Relaxed crystal structures

Ag2BeSiSe4 (Pmn21), relaxed in r2SCAN:
{"group": "Pmn2_1", "cell": {"a": 7.456, "b": 7.305, "c": 6.594}, "sites": [["Ag", "4b", 0.2548, 0.334, 0.005], ["Be", "2a", 0, 0.8561, -0.0173], ["Si", "2a", 0, 0.1506, 0.489], ["Se", "4b", 0.2531, 0.316, 0.4004], ["Se", "2a", 0, 0.1272, 0.8345], ["Se", "2a", 0, 0.8775, 0.327]]}

Ag6ZnBe2Si3Se12 (I-4), relaxed in r2SCAN:
{"group": "I-4", "cell": {"a": 5.933, "c": 31.262}, "sites": [["Ag", "2a", 0, 0, 0], ["Ag", "2d", 0, 0.5, 0.75], ["Ag", "4f", 0, 0.5, 0.0801], ["Ag", "4e", 0, 0, 0.6623], ["Zn", "2c", 0, 0.5, 0.25], ["Be", "4f", 0, 0.5, 0.9181], ["Si", "2b", 0, 0, 0.5], ["Si", "4e", 0, 0, 0.1628], ["Se", "8g", 0.307, 0.2475, 0.0416], ["Se", "8g", 0.7517, 0.1971, 0.1208], ["Se", "8g", 0.7914, 0.7625, 0.2046]]}

Ag4MgBeSi2Se8 (P-4), relaxed in r2SCAN:
{"group": "P-4", "cell": {"a": 5.942, "c": 10.745}, "sites": [["Ag", "1a", 0, 0, 0], ["Ag", "1d", 0.5, 0.5, 0.5], ["Ag", "2g", 0, 0.5, 0.2374], ["Be", "1c", 0.5, 0.5, 0], ["Mg", "1b", 0, 0, 0.5], ["Si", "2g", 0, 0.5, 0.7636], ["Se", "4h", 0.3026, 0.2488, 0.1148], ["Se", "4h", 0.787, 0.7299, 0.6408]]}

NaAg3Zn2Si2Se8 (P-4), relaxed in r2SCAN:
{"group": "P-4", "cell": {"a": 6.124, "c": 10.447}, "sites": [["Na", "1a", 0, 0, 0], ["Ag", "1d", 0.5, 0.5, 0.5], ["Si", "1b", 0, 0, 0.5], ["Si", "1c", 0.5, 0.5, 0], ["Ag", "2g", 0, 0.5, 0.2486], ["Zn", "2g", 0, 0.5, 0.7476], ["Se", "4h", 0.2993, 0.2705, 0.1244], ["Se", "4h", 0.7918, 0.7669, 0.6207]]}

Ag2BeSiTeSe3 (P1), relaxed in r2SCAN:
{"group": "P1", "cell": {"a": 5.931, "b": 6.102, "c": 6.662, "alpha": 64.62, "beta": 63.68, "gamma": 90.13}, "sites": [["Ag", "1a", 0, 0, 0], ["Ag", "1a", 0.7273, 0.2358, 0.5337], ["Be", "1a", 0.2643, 0.7199, 0.5288], ["Si", "1a", 0.52, 0.5036, 1.0105], ["Te", "1a", 0.1727, 0.1063, 0.2806], ["Se", "1a", 0.5885, 0.6182, 0.2697], ["Se", "1a", 0.3838, 0.8064, 0.7674], ["Se", "1a", 0.8904, 0.429, 0.755]]}

Ag3CuBe2Si2Se8 (P-4), relaxed in r2SCAN:
{"group": "P-4", "cell": {"a": 5.792, "c": 10.339}, "sites": [["Cu", "1a", 0, 0, 0], ["Ag", "1d", 0.5, 0.5, 0.5], ["Ag", "2g", 0, 0.5, 0.2452], ["Be", "1c", 0.5, 0.5, 0], ["Be", "1b", 0, 0, 0.5], ["Si", "2g", 0, 0.5, 0.7546], ["Se", "4h", 0.2901, 0.2396, 0.1128], ["Se", "4h", 0.8022, 0.7509, 0.6246]]}

Ag3Be2AuSi2Se8 (P-4), relaxed in r2SCAN:
{"group": "P-4", "cell": {"a": 5.877, "c": 10.307}, "sites": [["Au", "1a", 0, 0, 0], ["Ag", "1d", 0.5, 0.5, 0.5], ["Ag", "2g", 0, 0.5, 0.2517], ["Be", "1c", 0.5, 0.5, 0], ["Be", "1b", 0, 0, 0.5], ["Si", "2g", 0, 0.5, 0.7508], ["Se", "4h", 0.3022, 0.2511, 0.1212], ["Se", "4h", 0.8051, 0.751, 0.6221]]}

Ag3CuZnBeSi2Se7S (P1), relaxed in r2SCANh:
{"group": "P1", "cell": {"a": 5.833, "b": 5.818, "c": 10.38, "alpha": 89.68, "beta": 90.34, "gamma": 90.05}, "sites": [["Cu", "1a", 0, 0, 0], ["Ag", "1a", 0.4749, 0.4925, 0.4883], ["Ag", "1a", -0.0025, 0.4759, 0.234], ["Ag", "1a", 0.4792, -0.0146, 0.7398], ["Zn", "1a", 0.4817, 0.479, -0.0057], ["Be", "1a", -0.0229, -0.0076, 0.488], ["Si", "1a", -0.0203, 0.4892, 0.7392], ["Si", "1a", 0.4783, -0.0069, 0.2384], ["S", "1a", 0.2724, 0.2083, 0.1145], ["Se", "1a", 0.7041, 0.7657, 0.1135], ["Se", "1a", 0.206, 0.7073, 0.8711], ["Se", "1a", 0.7595, 0.2612, 0.8693], ["Se", "1a", 0.7809, 0.7388, 0.6101], ["Se", "1a", 0.178, 0.2406, 0.6113], ["Se", "1a", 0.7268, 0.1948, 0.366], ["Se", "1a", 0.2269, 0.7954, 0.365]]}

Ag3CuZnBeSi2Se7S (P1), relaxed in r2SCAN:
{"group": "P1", "cell": {"a": 5.825, "b": 5.809, "c": 10.409, "alpha": 89.7, "beta": 90.36, "gamma": 90.06}, "sites": [["Cu", "1a", 0, 0, 0], ["Ag", "1a", 0.4745, 0.4929, 0.4878], ["Ag", "1a", -0.0014, 0.474, 0.2327], ["Ag", "1a", 0.4796, -0.0157, 0.7399], ["Zn", "1a", 0.4816, 0.4786, -0.0064], ["Be", "1a", -0.0227, -0.0076, 0.4874], ["Si", "1a", -0.0201, 0.4887, 0.739], ["Si", "1a", 0.4784, -0.007, 0.2376], ["S", "1a", 0.2712, 0.2075, 0.1133], ["Se", "1a", 0.7061, 0.7653, 0.1126], ["Se", "1a", 0.2057, 0.7089, 0.8714], ["Se", "1a", 0.7599, 0.2592, 0.8695], ["Se", "1a", 0.7803, 0.7388, 0.6096], ["Se", "1a", 0.1795, 0.2397, 0.6111], ["Se", "1a", 0.727, 0.1959, 0.3655], ["Se", "1a", 0.2263, 0.7942, 0.364]]}

Ag3CuZnBeSi2Se7S (P1), relaxed in r2SCAN:
{"group": "P1", "cell": {"a": 6.668, "b": 8.075, "c": 6.567, "alpha": 90.03, "beta": 89.31, "gamma": 89.8}, "sites": [["Ag", "1a", 0.085, 0.62, 0], ["Ag", "1a", 0.8998, 0.3794, 0.4444], ["Ag", "1a", 0.5772, 0.8705, -0.0273], ["Cu", "1a", 0.4295, 0.1184, 0.4515], ["Zn", "1a", 0.0731, 0.1234, -0.042], ["Be", "1a", 0.4207, 0.6241, 0.4529], ["Si", "1a", 0.9387, 0.8636, 0.462], ["Si", "1a", 0.565, 0.3737, -0.0533], ["Se", "1a", 0.0856, 0.0971, 0.3313], ["Se", "1a", 0.9409, 0.8765, 0.8061], ["Se", "1a", 0.5292, 0.3843, 0.3001], ["Se", "1a", 0.4308, 0.6017, 0.7987], ["S", "1a", 0.109, 0.647, 0.3727], ["Se", "1a", 0.8922, 0.3673, 0.8499], ["Se", "1a", 0.6028, 0.8556, 0.3659], ["Se", "1a", 0.4147, 0.1422, 0.821]]}
